Relaxed point defects in PtS (P42/m)

Each is one defect in a periodic cell, named by the atoms that it adds and removes. Nearby atoms may have rearranged, and its site needn't be the most stable one. Unless it was free, the lattice is the bulk crystal's, which may come from another functional.

Ir in place of one Pt atom (IrPt31S32, charge +1), loosely relaxed in r2SCAN:
64
Lattice="6.4501 6.4501 -6.6161 6.4501 -6.4501 -6.6161 -6.4501 6.4501 -6.6161" pbc="T T T"
Pt 8.112 3.42 -16.546
Pt 3.232 6.44 -16.538
S 1.979 5.178 -15.047
S 4.463 7.697 -15.032
Pt 6.436 6.445 -14.852
S 7.716 1.981 -14.744
S 5.21 4.435 -14.741
Ir 3.086 1.719 -13.238
Pt 9.498 1.657 -13.236
Pt 6.47 3.215 -13.237
Pt 3.397 4.666 -13.236
Pt 3.026 8.106 -13.237
Pt 0.009 9.686 -13.237
S 1.267 1.985 -11.743
S 7.714 1.983 -11.729
S 5.207 4.435 -11.732
S -1.254 4.464 -11.737
S 1.246 8.432 -11.736
S -1.244 10.931 -11.74
Pt 0.001 0.015 -11.577
Pt 6.462 0.011 -11.57
Pt -0.003 6.444 -11.598
Pt 6.432 6.446 -11.589
S 8.438 -1.254 -11.434
S 1.977 -1.221 -11.423
S 4.477 1.262 -11.426
S 10.915 1.252 -11.425
S 1.976 5.178 -11.426
S 4.457 7.699 -11.44
Pt 8.087 -3.045 -9.935
Pt 3.224 0.016 -9.918
Pt -1.665 3.044 -9.923
Pt 4.805 3.031 -9.915
Pt 1.633 3.407 -9.921
Pt 8.106 3.423 -9.928
Pt 3.235 6.437 -9.935
Pt -1.642 9.482 -9.94
S 1.979 -1.243 -8.42
S 4.472 1.252 -8.413
S -4.469 5.229 -8.433
S 1.992 5.197 -8.423
S -1.969 7.711 -8.431
S 4.469 7.701 -8.43
Pt 6.449 -0.006 -8.278
Pt 0.015 6.458 -8.301
S 7.719 -4.466 -8.114
S 5.199 -1.985 -8.119
S 1.234 1.978 -8.111
S 7.699 1.982 -8.121
S -1.251 4.498 -8.125
S 5.207 4.479 -8.116
Pt 6.455 -3.233 -6.62
Pt 3.41 -1.649 -6.62
Pt 3.03 1.652 -6.619
Pt -0.023 3.238 -6.62
Pt 3.418 4.8 -6.619
Pt -3.036 4.905 -6.619
S 1.23 1.977 -5.129
S -1.253 4.498 -5.114
S 1.977 -1.243 -4.822
S 4.471 1.252 -4.826
Pt 3.221 0.018 -3.323
Pt -1.66 3.042 -3.316
Pt 0.004 0.011 -1.639

Ir in place of one Pt atom (IrPt31S32, charge +3, atomic moments summing to 1.9 μB), relaxed in r2SCAN:
64
Lattice="6.4501 6.4501 -6.6161 6.4501 -6.4501 -6.6161 -6.4501 6.4501 -6.6161" pbc="T T T"
Pt 8.109 3.4 -16.543
S 1.978 5.193 -15.043
S 4.468 7.697 -15.034
Pt 6.451 6.444 -14.894
S 7.711 1.978 -14.725
S 5.194 4.47 -14.725
Pt 3.046 1.647 -13.234
Pt 9.512 1.666 -13.235
Pt 6.451 3.223 -13.235
Pt 3.391 4.781 -13.234
Pt 3.046 8.105 -13.235
S 1.255 1.971 -11.739
S 7.708 1.977 -11.744
S -1.256 4.476 -11.737
S 5.192 4.471 -11.744
S 1.253 8.425 -11.742
S -1.254 10.922 -11.742
Pt 0.005 -0.003 -11.573
Pt 6.452 0.003 -11.575
Pt 6.45 6.445 -11.58
Pt -0.007 6.45 -11.565
S 1.987 -1.252 -11.431
S 8.435 -1.25 -11.434
S 4.466 1.249 -11.43
S 10.924 1.255 -11.425
S 1.976 5.193 -11.426
S 4.465 7.694 -11.436
Pt 8.111 -3.061 -9.933
Pt 3.227 -0.002 -9.926
Pt 9.676 -0.002 -9.926
Pt 4.791 3.05 -9.926
Pt -1.661 3.058 -9.919
Pt 1.662 3.389 -9.922
Pt 8.109 3.399 -9.927
Pt 3.226 6.449 -9.927
Pt -1.657 9.498 -9.926
S 1.987 -1.251 -8.422
S 4.465 1.25 -8.422
S -4.46 5.198 -8.423
S 1.987 5.199 -8.42
S -1.982 7.697 -8.421
S 4.476 7.704 -8.427
Pt 6.445 -0.003 -8.278
Pt 0.005 6.453 -8.272
S 7.708 -4.479 -8.115
S 5.197 -1.978 -8.117
S 1.253 1.97 -8.11
S 7.705 1.973 -8.112
S -1.248 4.477 -8.108
S 5.2 4.473 -8.11
Ir 6.451 -3.226 -6.618
Pt 3.408 -1.649 -6.62
Pt 3.042 1.645 -6.619
Pt 0.001 3.223 -6.618
Pt 6.452 3.224 -6.619
Pt -3.04 4.802 -6.618
Pt 3.405 4.793 -6.619
S 1.25 1.971 -5.128
S -1.251 4.477 -5.128
S 1.985 -1.252 -4.817
S 4.461 1.25 -4.814
Pt 3.225 -0.001 -3.311
Pt -1.661 3.055 -3.319
Pt 0.009 -0.002 -1.67

Ir in place of one Pt atom (IrPt31S32, atomic moments summing to 0.9 μB), loosely relaxed in r2SCAN:
64
Lattice="6.4501 6.4501 -6.6161 6.4501 -6.4501 -6.6161 -6.4501 6.4501 -6.6161" pbc="T T T"
Pt 8.112 3.426 -16.55
Pt 3.23 6.441 -16.534
S 1.979 5.174 -15.047
S 4.465 7.697 -15.03
Pt 6.441 6.445 -14.879
S 7.718 1.985 -14.747
S 5.215 4.438 -14.744
Ir 3.063 1.685 -13.238
Pt 9.499 1.658 -13.236
Pt 6.469 3.213 -13.236
Pt 3.417 4.717 -13.237
Pt 3.026 8.097 -13.237
Pt 0.008 9.688 -13.236
S 1.258 1.992 -11.737
S 7.715 1.986 -11.725
S 5.211 4.438 -11.729
S -1.258 4.464 -11.732
S 1.245 8.431 -11.734
S -1.248 10.928 -11.737
Pt -0.001 0.015 -11.596
Pt 6.458 0.014 -11.556
Pt 0 6.44 -11.581
Pt 6.437 6.447 -11.605
S 1.975 -1.222 -11.43
S 8.435 -1.249 -11.434
S 4.474 1.265 -11.429
S 10.916 1.251 -11.422
S 1.978 5.174 -11.426
S 4.462 7.698 -11.442
Pt 8.092 -3.04 -9.941
Pt 3.226 0.015 -9.924
Pt -1.666 3.037 -9.92
Pt 4.804 3.029 -9.916
Pt 1.638 3.411 -9.916
Pt 8.107 3.429 -9.922
Pt 3.232 6.44 -9.939
Pt -1.644 9.479 -9.94
S 1.981 -1.243 -8.425
S 4.476 1.248 -8.416
S -4.47 5.229 -8.426
S 1.989 5.201 -8.423
S -1.971 7.714 -8.427
S 4.468 7.701 -8.432
Pt 6.453 -0.009 -8.258
Pt 0.012 6.461 -8.279
S 7.709 -4.46 -8.12
S 5.195 -1.986 -8.124
S 1.238 1.978 -8.113
S 7.698 1.982 -8.122
S -1.249 4.493 -8.126
S 5.204 4.478 -8.118
Pt 6.444 -3.23 -6.62
Pt 3.407 -1.649 -6.62
Pt 3.035 1.65 -6.619
Pt -0.014 3.24 -6.62
Pt 3.416 4.802 -6.619
Pt -3.038 4.872 -6.619
S 1.235 1.979 -5.127
S -1.251 4.494 -5.113
S 1.977 -1.242 -4.817
S 4.474 1.248 -4.822
Pt 3.223 0.017 -3.317
Pt -1.661 3.036 -3.318
Pt 0.002 0.013 -1.66

One interstitial H atom (HPt32S32, charge +1), loosely relaxed in r2SCAN:
65
Lattice="6.4501 6.4501 -6.6161 6.4501 -6.4501 -6.6161 -6.4501 6.4501 -6.6161" pbc="T T T"
Pt 6.416 6.439 -18.172
Pt 8.091 3.408 -16.519
S 1.947 5.221 -15.039
S 4.459 7.699 -15.033
S 7.678 1.979 -14.713
S 5.201 4.49 -14.727
Pt 3.02 1.552 -13.217
Pt 9.467 1.648 -13.218
H 3.204 3.224 -13.217
Pt 6.428 3.233 -13.216
Pt 3.392 4.895 -13.215
Pt 3.041 8.075 -13.216
Pt -0.008 9.668 -13.217
S 1.21 1.958 -11.705
S 7.678 1.981 -11.72
S -1.268 4.466 -11.72
S 5.198 4.49 -11.703
S 1.236 8.427 -11.714
S -1.272 10.905 -11.718
Pt 6.436 -0.007 -11.57
Pt -0.026 6.455 -11.568
S 1.949 -1.252 -11.398
S 8.415 -1.256 -11.417
S 4.465 1.226 -11.393
S 10.893 1.25 -11.416
S 1.944 5.22 -11.393
S 4.457 7.697 -11.397
Pt 8.092 -3.037 -9.907
Pt 3.207 -0.007 -9.897
Pt 9.654 0.004 -9.92
Pt -1.677 3.037 -9.912
Pt 4.77 3.035 -9.909
Pt 1.644 3.409 -9.91
Pt 8.094 3.407 -9.912
Pt 3.201 6.455 -9.895
Pt -1.684 9.488 -9.906
S 1.967 -1.253 -8.4
S 4.446 1.253 -8.4
S -4.496 5.197 -8.419
S 1.965 5.193 -8.402
S -1.983 7.677 -8.424
S 4.447 7.701 -8.401
Pt -0.005 0.009 -8.279
Pt 6.425 0.003 -8.26
Pt -0.015 6.44 -8.259
Pt 6.419 6.437 -8.276
S 7.663 -4.494 -8.114
S 5.183 -1.985 -8.098
S 1.234 1.991 -8.098
S 7.689 1.974 -8.102
S -1.277 4.469 -8.101
S 5.181 4.455 -8.1
Pt 6.431 -3.238 -6.601
Pt 3.393 -1.657 -6.6
Pt 3.02 1.661 -6.598
Pt -0.031 3.228 -6.598
Pt -3.08 4.826 -6.599
Pt 3.391 4.782 -6.602
S 1.231 1.992 -5.1
S -1.278 4.473 -5.098
Pt -0.007 0.009 -4.94
S 1.964 -1.255 -4.801
S 4.446 1.253 -4.797
Pt 3.208 -0.009 -3.304
Pt -1.682 3.038 -3.29

One interstitial Li atom (LiPt72S72, charge +1), relaxed in r2SCAN:
145
Lattice="6.4501 -12.9003 0 12.9003 0 -6.6161 0 6.4501 13.2322" pbc="T T T"
S 14.145 -4.473 -5.112
S 11.647 -1.982 -5.098
Pt 12.898 -6.451 -4.959
S 17.357 -11.645 -4.785
S 14.88 -7.699 -4.807
Pt 12.875 -0.008 -4.81
Pt 17.696 -9.858 -3.299
Pt 14.555 -9.489 -3.308
Pt 16.124 -6.451 -3.307
Pt 9.677 -6.445 -3.311
Pt 11.246 -3.417 -3.305
Pt 14.553 -3.072 -3.271
Pt 8.103 -3.036 -3.305
Pt 9.67 0.002 -3.296
S 10.922 -11.644 -1.82
S 8.431 -7.69 -1.811
S 14.882 -7.702 -1.806
S 10.922 -5.206 -1.805
S 8.428 -1.25 -1.799
S 10.92 1.25 -1.798
Pt 12.904 -0.002 -1.654
Pt 12.9 -6.458 -1.642
Pt 6.45 0.003 -1.646
S 14.151 -10.918 -1.498
S 11.648 -8.434 -1.504
S 18.104 -8.423 -1.497
S 7.703 -4.47 -1.5
S 14.144 -4.486 -1.478
S 5.21 -1.987 -1.502
S 11.649 -1.985 -1.493
Pt 9.51 -11.167 -0.002
Pt 6.435 -9.676 0.001
Pt 12.897 -9.677 0
Pt 9.86 -8.091 -0.001
Pt 16.313 -8.098 -0.001
Pt 3.035 -4.803 0
Pt 9.492 -4.805 0.001
Pt 15.941 -4.806 0.003
Pt 6.458 -3.23 0.001
Pt 12.897 -3.23 0.009
Pt 3.423 -1.704 0.001
Pt 9.858 -1.649 0.005
Li 1.502 -0.068 0.001
Pt 9.488 1.646 0.004
S 7.688 -10.892 1.534
S 5.196 -8.43 1.505
S 11.65 -8.429 1.499
S 18.101 -8.434 1.498
S 7.703 -4.471 1.504
S 14.153 -4.472 1.509
S 5.21 -1.989 1.502
S 11.646 -1.985 1.503
S 7.699 1.982 1.502
Pt 6.445 0.004 1.643
Pt 12.896 -0.01 1.647
Pt 12.9 -6.451 1.659
Pt 6.447 -6.449 1.655
S 8.431 -7.688 1.812
S 14.88 -7.705 1.804
S 4.466 -5.202 1.808
S 10.923 -5.201 1.805
S 17.373 -5.2 1.801
S 14.882 -1.253 1.814
S 8.427 -1.245 1.809
S 10.919 1.242 1.805
S 4.469 1.257 1.815
S 2.005 -1.301 1.89
Pt 11.253 -9.856 3.309
Pt 8.108 -9.468 3.321
Pt 16.122 -6.45 3.299
Pt 9.68 -6.443 3.308
Pt 4.798 -3.415 3.31
Pt 11.252 -3.415 3.307
Pt 8.1 -3.033 3.308
Pt 14.558 -3.039 3.315
Pt 3.238 -0.003 3.331
Pt 9.674 -0.001 3.308
Pt 11.246 3.031 3.305
Pt 8.105 3.411 3.309
S 8.438 -7.685 4.814
S 14.887 -7.697 4.809
S 4.47 -5.202 4.809
S 10.928 -5.2 4.807
S 17.358 -5.194 4.786
S 1.988 -1.258 4.836
S 8.431 -1.246 4.808
S 14.882 -1.248 4.813
S 10.92 1.247 4.807
S 4.478 1.26 4.815
Pt 6.455 -6.444 4.969
Pt 12.91 -6.449 4.967
Pt 6.455 0.003 4.958
Pt 12.9 -0.002 4.965
S 11.66 -8.427 5.113
S 7.702 -4.464 5.114
S 14.158 -4.469 5.122
S 5.203 -1.978 5.118
S 11.652 -1.984 5.113
S 1.254 1.985 5.116
S 7.705 1.982 5.117
S 14.145 1.978 5.114
S 11.647 4.469 5.099
Pt 9.871 -8.097 6.608
Pt 9.494 -4.797 6.609
Pt 15.948 -4.813 6.618
Pt 6.454 -3.223 6.615
Pt 12.905 -3.224 6.615
Pt 3.418 -1.65 6.63
Pt 9.863 -1.645 6.611
Pt 16.31 -1.646 6.62
Pt 3.041 1.647 6.615
Pt 9.494 1.652 6.615
Pt -0.001 3.223 6.613
Pt 6.457 3.228 6.615
Pt 12.909 3.246 6.617
Pt 9.869 4.818 6.618
S 7.707 -4.465 8.11
S 14.155 -4.47 8.114
S 5.209 -1.978 8.117
S 11.651 -1.98 8.11
S 1.243 1.961 8.1
S 7.704 1.986 8.116
S 5.205 4.468 8.114
Pt 6.454 -6.451 8.271
Pt 12.903 -6.45 8.268
Pt 6.451 0.006 8.261
S 8.438 -7.709 8.4
S 10.926 -5.194 8.411
S 8.435 -1.235 8.414
S 4.469 1.247 8.423
S 10.922 1.25 8.42
S 8.433 5.205 8.429
Pt 9.688 -6.455 9.9
Pt 4.798 -3.407 9.918
Pt 11.252 -3.41 9.916
Pt 8.107 -3.018 9.91
Pt 3.224 0 9.927
Pt 4.799 3.036 9.923
Pt 1.654 3.379 9.891
S 2.006 5.151 11.345
Pt 6.428 -6.457 11.427
S 4.468 1.25 11.426
Pt 6.451 0.002 11.574
S 7.687 -4.44 11.698
S 5.196 -1.977 11.732

One interstitial B atom (BPt32S32, charge +1), loosely relaxed in r2SCAN:
65
Lattice="6.4501 6.4501 -6.6161 6.4501 -6.4501 -6.6161 -6.4501 6.4501 -6.6161" pbc="T T T"
Pt 6.46 6.436 -18.192
Pt 8.119 3.419 -16.538
Pt 3.293 6.409 -16.52
S 1.993 5.183 -15.036
S 4.496 7.704 -15.024
S 7.739 1.976 -14.736
S 5.194 4.445 -14.707
Pt 9.563 1.678 -13.253
Pt 2.85 1.763 -13.263
Pt 3.401 4.811 -13.214
Pt 3.072 8.1 -13.229
Pt 0.065 9.66 -13.232
Pt 6.44 3.162 -13.146
B 5.646 1.418 -12.313
Pt 6.754 -0.106 -11.849
S 1.117 2.025 -11.744
S 7.877 1.958 -11.69
S -1.282 4.496 -11.729
S 5.17 4.524 -11.688
S 1.282 8.416 -11.723
S -1.178 10.877 -11.722
Pt -0.006 6.459 -11.592
S 8.639 -1.411 -11.382
S 2 -1.252 -11.433
S 10.951 1.226 -11.417
S 4.1 1.561 -11.396
S 1.957 5.213 -11.423
S 4.48 7.713 -11.425
Pt 8.157 -3.101 -9.915
Pt 3.232 0.014 -9.937
Pt -1.647 3.031 -9.928
Pt 4.697 3.152 -9.865
Pt 1.606 3.433 -9.927
Pt 8.142 3.427 -9.905
Pt 3.223 6.454 -9.925
Pt -1.632 9.465 -9.91
S 4.481 7.705 -8.46
S 1.996 -1.25 -8.435
S 4.481 1.277 -8.419
S -4.464 5.216 -8.42
S 2.007 5.189 -8.401
S -2.023 7.709 -8.408
Pt 0.019 -0.02 -8.251
Pt 6.469 0.019 -8.297
Pt 6.442 6.448 -8.301
S 7.587 -4.457 -8.158
S 5.178 -1.933 -8.156
Pt 0.006 6.443 -8.248
S 1.251 1.973 -8.124
S 7.75 1.973 -8.121
S -1.25 4.464 -8.127
S 5.269 4.47 -8.091
Pt 6.363 -3.191 -6.644
Pt 3.394 -1.633 -6.628
Pt 3.046 1.646 -6.62
Pt 0.005 3.222 -6.626
Pt 3.509 4.728 -6.599
Pt -3.029 4.798 -6.622
S -1.218 4.517 -5.152
S 1.259 1.975 -5.127
Pt 0.008 0.009 -4.962
S 1.984 -1.244 -4.811
S 4.471 1.254 -4.81
Pt 3.221 0.007 -3.306
Pt -1.64 3.062 -3.335

One interstitial B atom (BPt32S32, charge +2, atomic moments summing to 1 μB), loosely relaxed in r2SCAN:
65
Lattice="6.4501 6.4501 -6.6161 6.4501 -6.4501 -6.6161 -6.4501 6.4501 -6.6161" pbc="T T T"
Pt 6.461 6.438 -18.196
Pt 8.111 3.418 -16.542
Pt 3.286 6.419 -16.524
S 1.994 5.191 -15.035
S 4.496 7.703 -15.025
S 7.743 1.976 -14.738
S 5.192 4.456 -14.706
Pt 9.563 1.681 -13.256
Pt 2.87 1.754 -13.262
Pt 6.445 3.175 -13.154
Pt 3.4 4.814 -13.215
Pt 3.071 8.096 -13.227
Pt 0.057 9.658 -13.225
B 5.646 1.444 -12.342
Pt 6.705 -0.121 -11.868
S 1.129 2.019 -11.747
S 7.871 1.95 -11.697
S -1.277 4.492 -11.731
S 5.17 4.528 -11.69
S 1.28 8.415 -11.723
S -1.186 10.886 -11.722
Pt -0.004 6.458 -11.553
S 8.624 -1.39 -11.384
S 2 -1.252 -11.436
S 10.952 1.229 -11.422
S 4.117 1.553 -11.388
S 1.965 5.208 -11.418
S 4.48 7.71 -11.422
Pt 8.16 -3.09 -9.917
Pt 3.236 0.01 -9.936
Pt -1.636 3.031 -9.931
Pt 4.699 3.155 -9.864
Pt 1.617 3.422 -9.927
Pt 8.146 3.415 -9.903
Pt -3.226 6.45 -9.92
Pt 3.225 6.453 -9.922
Pt -1.645 9.475 -9.909
S 4.484 7.703 -8.456
S 1.999 -1.249 -8.435
S 4.476 1.279 -8.415
S -4.464 5.21 -8.422
S 2.012 5.182 -8.401
S -2.026 7.712 -8.411
Pt 0.021 -0.018 -8.263
Pt 6.466 0.023 -8.289
Pt 0.006 6.441 -8.251
Pt 6.447 6.447 -8.306
S 7.599 -4.459 -8.155
S 5.183 -1.935 -8.15
S 1.256 1.968 -8.12
S 7.744 1.976 -8.113
S -1.249 4.455 -8.127
S 5.266 4.474 -8.084
Pt 6.376 -3.19 -6.643
Pt 3.398 -1.629 -6.626
Pt 3.049 1.648 -6.615
Pt 0.004 3.213 -6.627
Pt 3.497 4.741 -6.597
Pt -3.028 4.799 -6.628
S -1.229 4.493 -5.158
S 1.261 1.972 -5.125
Pt 0.011 0.008 -4.965
S 1.985 -1.25 -4.809
S 4.467 1.255 -4.805
Pt -1.65 3.064 -3.329

One interstitial B atom (BPt72S72, charge +3), relaxed in r2SCAN:
145
Lattice="6.4501 -12.9003 0 12.9003 0 -6.6161 0 6.4501 13.2322" pbc="T T T"
S 14.143 -4.468 -5.116
S 11.65 -1.968 -5.121
Pt 12.906 0.003 -4.962
S 17.372 -11.646 -4.809
S 14.88 -7.695 -4.809
Pt 17.697 -9.857 -3.31
Pt 14.54 -9.478 -3.31
Pt 16.129 -6.449 -3.308
Pt 11.25 -3.393 -3.316
Pt 8.111 -3.039 -3.309
Pt 14.548 -3.044 -3.306
Pt 9.675 0.009 -3.305
S 10.964 -11.712 -1.894
S 8.392 -7.653 -1.854
S 14.89 -7.694 -1.804
S 10.93 -5.179 -1.824
S 8.452 -1.26 -1.808
S 10.916 1.261 -1.803
Pt 12.927 -6.419 -1.656
Pt 6.471 -0.022 -1.661
S 11.642 -8.368 -1.611
Pt 6.429 -6.436 -1.645
Pt 12.9 0.01 -1.65
S 14.143 -10.923 -1.515
S 18.105 -8.426 -1.502
S 7.695 -4.467 -1.504
S 14.166 -4.456 -1.495
S 5.206 -1.986 -1.498
S 11.656 -1.97 -1.501
Pt 9.585 -11.317 0.005
Pt 6.472 -9.668 0.001
B 10.745 -9.69 0.035
Pt 12.823 -9.684 -0.002
Pt 16.312 -8.1 0
Pt 9.826 -7.905 -0.005
Pt 3.029 -4.794 0.003
Pt 9.495 -4.82 -0.006
Pt 15.953 -4.801 0
Pt 6.453 -3.227 0.002
Pt 12.904 -3.222 -0.002
Pt 9.869 -1.658 -0.002
Pt 3.409 -1.626 0.006
Pt 9.474 1.672 -0.001
S 7.71 -10.916 1.516
S 5.197 -8.436 1.495
S 18.102 -8.422 1.499
S 7.697 -4.472 1.502
S 14.167 -4.451 1.497
S 5.208 -1.989 1.506
S 11.656 -1.973 1.496
S 7.694 1.977 1.515
S 11.639 -8.377 1.61
Pt 12.929 -6.42 1.648
Pt 6.426 -6.439 1.656
Pt 6.469 -0.023 1.664
Pt 12.897 0.007 1.655
S 14.894 -7.689 1.807
S 4.452 -5.192 1.808
S 10.931 -5.184 1.806
S 17.378 -5.195 1.81
S 1.977 -1.25 1.821
S 8.452 -1.261 1.805
S 14.878 -1.242 1.814
S 10.916 1.262 1.799
S 8.388 -7.659 1.85
S 4.512 1.181 1.901
Pt 8.113 -9.484 3.318
Pt 9.68 -6.433 3.316
Pt 16.136 -6.444 3.31
Pt 4.798 -3.41 3.313
Pt 11.251 -3.401 3.302
Pt 8.112 -3.039 3.306
Pt 14.555 -3.034 3.312
Pt 3.212 -0.021 3.348
Pt 9.673 0.013 3.299
Pt 11.247 3.049 3.303
Pt 8.096 3.424 3.31
Pt 11.239 -9.881 3.366
S 8.44 -7.692 4.822
S 14.886 -7.692 4.809
S 4.478 -5.202 4.806
S 10.93 -5.191 4.808
S 17.376 -5.198 4.812
S 1.965 -1.26 4.833
S 8.434 -1.243 4.799
S 14.877 -1.246 4.813
S 10.918 1.259 4.801
S 4.467 1.232 4.852
Pt 6.458 -6.447 4.963
Pt 12.907 -6.446 4.962
Pt 6.456 -0.001 4.976
Pt 12.897 0.004 4.957
S 11.653 -8.427 5.142
S 7.697 -4.461 5.113
S 14.16 -4.469 5.113
S 5.2 -1.981 5.123
S 11.652 -1.976 5.104
S 1.254 1.991 5.126
S 7.7 1.987 5.12
S 14.142 1.982 5.12
S 11.651 4.477 5.114
Pt 6.452 -9.666 6.62
Pt 9.864 -8.103 6.626
Pt 9.488 -4.792 6.602
Pt 15.946 -4.791 6.616
Pt 6.451 -3.22 6.619
Pt 12.904 -3.225 6.602
Pt 3.409 -1.649 6.627
Pt 9.861 -1.646 6.6
Pt 16.308 -1.649 6.618
Pt 3.036 1.657 6.636
Pt 9.492 1.659 6.61
Pt 6.456 3.227 6.626
Pt 12.901 3.235 6.617
Pt 9.864 4.812 6.615
S 7.706 -4.463 8.112
S 14.149 -4.467 8.108
S 5.201 -1.979 8.12
S 11.648 -1.981 8.086
S 1.242 1.985 8.125
S 7.705 1.98 8.118
S 5.205 4.465 8.126
Pt 12.903 -6.453 8.267
Pt 6.45 -6.444 8.271
Pt 6.448 0.002 8.275
Pt 12.897 0.001 8.27
S 8.417 -7.713 8.415
S 10.916 -5.22 8.387
S 8.434 -1.243 8.407
S 4.468 1.249 8.434
S 10.928 1.263 8.407
S 8.436 5.205 8.426
Pt 9.664 -6.47 9.897
Pt 4.801 -3.409 9.929
Pt 11.241 -3.427 9.87
Pt 8.12 -3.033 9.918
Pt 3.223 0 9.931
Pt 9.677 0.023 9.904
Pt 4.792 3.039 9.93
Pt 1.645 3.408 9.93
S 4.452 1.256 11.43
S 1.98 5.2 11.425
Pt 6.461 -6.448 11.582
S 7.714 -4.463 11.722
S 5.197 -1.983 11.738

One interstitial Cu atom (CuPt32S32, charge +1), relaxed in r2SCAN:
65
Lattice="6.4501 6.4501 -6.6161 6.4501 -6.4501 -6.6161 -6.4501 6.4501 -6.6161" pbc="T T T"
Pt 8.139 3.434 -16.533
Pt 3.256 6.45 -16.512
S 1.993 5.21 -15.017
S 4.485 7.72 -15.017
S 7.734 1.981 -14.761
S 5.217 4.477 -14.718
Cu 5.222 0.756 -13.223
Pt 9.496 1.636 -13.219
Pt 2.926 1.772 -13.219
Pt 6.461 3.196 -13.22
Pt 3.424 4.811 -13.219
Pt 3.056 8.12 -13.221
Pt 0.027 9.695 -13.22
S 1.19 2.023 -11.713
S 7.73 1.984 -11.677
S -1.268 4.501 -11.71
S 5.214 4.477 -11.721
S 1.271 8.452 -11.72
S -1.223 10.95 -11.737
Pt 0.002 0.025 -11.582
Pt 0.006 6.475 -11.554
S 8.483 -1.262 -11.386
S 1.996 -1.215 -11.419
S 10.92 1.256 -11.413
S 1.991 5.21 -11.423
S 4.482 7.718 -11.424
Pt 6.518 -0.01 -11.342
S 4.385 1.331 -11.299
Pt 8.125 -3.03 -9.907
Pt 3.201 0.019 -9.873
Pt -1.657 3.046 -9.912
Pt 4.792 3.09 -9.873
Pt 1.666 3.42 -9.918
Pt 8.13 3.437 -9.904
Pt 3.257 6.45 -9.928
Pt -1.647 9.536 -9.949
Pt 0.075 6.434 -8.479
S -2.059 7.777 -8.525
S 1.971 -1.249 -8.394
S 4.469 1.282 -8.38
S -4.449 5.236 -8.403
S 2.04 5.184 -8.439
S 4.473 7.705 -8.409
Pt 6.458 0.022 -8.265
Pt 0.005 0.012 -8.245
S 7.644 -4.428 -8.113
S 5.184 -1.951 -8.115
S 1.25 1.997 -8.102
S 7.723 2 -8.103
S -1.207 4.484 -8.143
S 5.228 4.5 -8.085
Pt 6.407 -3.184 -6.605
Pt 3.403 -1.629 -6.605
Pt 3.037 1.676 -6.604
Pt 0.023 3.259 -6.602
Pt 3.432 4.822 -6.602
Pt -2.979 4.874 -6.602
S 1.248 1.997 -5.103
S -1.21 4.486 -5.063
Pt 0.003 0.012 -4.969
S 1.969 -1.25 -4.815
S 4.466 1.281 -4.826
Pt 3.2 0.018 -3.335
Pt -1.65 3.041 -3.296
Pt 0.006 0.024 -1.629

One interstitial Cu atom (CuPt32S32, charge +3), loosely relaxed in r2SCAN:
65
Lattice="6.4501 6.4501 -6.6161 6.4501 -6.4501 -6.6161 -6.4501 6.4501 -6.6161" pbc="T T T"
Pt 6.421 6.468 -18.146
Pt 8.048 3.398 -16.51
S 1.96 5.21 -15.03
S 4.48 7.666 -15.045
Pt 6.446 6.441 -14.885
S 7.641 1.945 -14.713
S 5.18 4.475 -14.721
Pt 3.019 1.739 -13.225
Pt 9.445 1.657 -13.224
Pt -0.014 3.243 -13.206
Pt 6.408 3.219 -13.22
Pt 3.38 4.825 -13.212
Pt 3.055 7.993 -13.206
Pt 0.077 9.698 -13.245
Cu 3.989 -0.516 -12.461
S 1.224 2.003 -11.695
S 7.687 1.997 -11.736
S -1.282 4.474 -11.722
S 5.185 4.508 -11.723
S 1.251 8.403 -11.714
S -1.234 10.935 -11.732
Pt -0.022 6.453 -11.599
Pt 6.499 0.007 -11.482
S 1.893 -1.272 -11.378
S 8.458 -1.25 -11.413
S 10.886 1.256 -11.44
S 4.475 1.362 -11.366
S 1.951 5.205 -11.398
S 4.464 7.673 -11.378
Pt 8.072 3.46 -9.994
Pt 8.103 -3.027 -9.916
Pt 3.2 0.035 -9.89
Pt 9.669 -0.002 -9.919
Pt -1.678 3.018 -9.935
Pt 4.778 3.115 -9.873
Pt 1.623 3.427 -9.895
Pt 3.182 6.45 -9.887
Pt -1.656 9.512 -9.933
S 1.971 -1.261 -8.416
S 4.445 1.29 -8.395
S 1.926 5.206 -8.376
S -2.029 7.733 -8.441
S 4.41 7.704 -8.385
Pt 6.418 0.008 -8.276
S 7.707 1.959 -8.158
Pt -0.105 6.431 -8.225
S 7.67 -4.437 -8.101
S 5.193 -1.983 -8.095
S 1.212 1.992 -8.1
S -1.368 4.389 -8.116
S 5.205 4.509 -8.08
Pt -3.547 4.185 -7.041
Pt 3.397 -1.659 -6.631
Pt 3.023 1.699 -6.617
Pt -0.066 3.221 -6.596
Pt 3.411 4.805 -6.601
S 1.242 2.004 -5.121
Pt -0.014 0.022 -5
S -1.101 4.431 -4.967
S 1.968 -1.217 -4.882
S 4.478 1.295 -4.846
Pt 3.2 0.063 -3.374
Pt -1.643 3.02 -3.256
S 1.87 -1.127 -1.996
Pt -0.044 0.047 -1.63
